Relaxed surfaces of ZnSb2O4 (P42/mbc)

Miller indices refer to the conventional cell with roughly a = 8.5 Å, c = 5.9 Å. A slab's termination, or an adsorbate's site, needn't be the most stable one. Unless it was free, the lattice is the bulk crystal's, which may come from another functional.

A (001) slab (32 O, 16 Sb and 8 Zn atoms), relaxed in r2SCAN with the first 20 atoms held:
56
Lattice="8.5585 0 0 0 8.5585 0 0 0 26.1776" pbc="T T F"
Zn 4.279 0 11.602
O 2.733 1.546 11.602
O 7.013 2.733 11.602
Zn 0 4.279 11.602
O 1.546 5.825 11.602
O 5.825 7.013 11.602
O 5.46 0.819 13.089
Sb 1.398 1.525 13.089
Sb 5.677 2.754 13.089
O 1.181 3.46 13.089
O 7.378 5.099 13.089
Sb 2.881 5.804 13.089
Sb 7.161 7.033 13.089
O 3.099 7.739 13.089
Zn 4.279 0 14.576
O 2.733 1.546 14.576
O 7.013 2.733 14.576
Zn 0 4.279 14.576
O 1.546 5.825 14.576
O 5.825 7.013 14.576
O 3.469 7.703 7.183
Sb 3.557 5.862 7.505
O 2.586 1.693 8.594
O 5.2 6.108 8.623
Zn 3.872 0.271 8.651
O 1.713 5.699 8.666
O 6.854 3.466 8.837
Zn 0.04 4.432 8.852
Sb 6.974 1.765 9.787
O 5.076 1.246 9.953
Sb 2.784 2.867 10.05
Sb 1.417 7.135 10.065
O 0.84 3.189 10.152
O 7.748 5.651 10.174
O 3.308 7.536 10.163
Sb 5.813 5.333 10.29
Sb 1.519 7.355 15.899
O 5.202 1.162 16.026
Sb 7.144 1.406 16.012
Sb 2.711 2.786 16.128
O 0.789 3.099 16.074
O 7.636 5.311 16.066
Sb 5.768 5.747 16.095
O 3.469 7.337 16.25
Zn 4.398 0.109 17.425
O 2.456 1.133 17.366
O 6.124 7.182 17.53
Zn 0.26 4.216 17.608
O 0.887 6.47 17.64
O 7.056 2.583 17.676
O 2.008 3.569 18.561
Sb 5.672 3.482 18.69
Sb 7.774 6.857 18.686
O 4.499 1.726 18.902
O 7.503 4.947 18.935
Sb 2.472 1.849 19.22
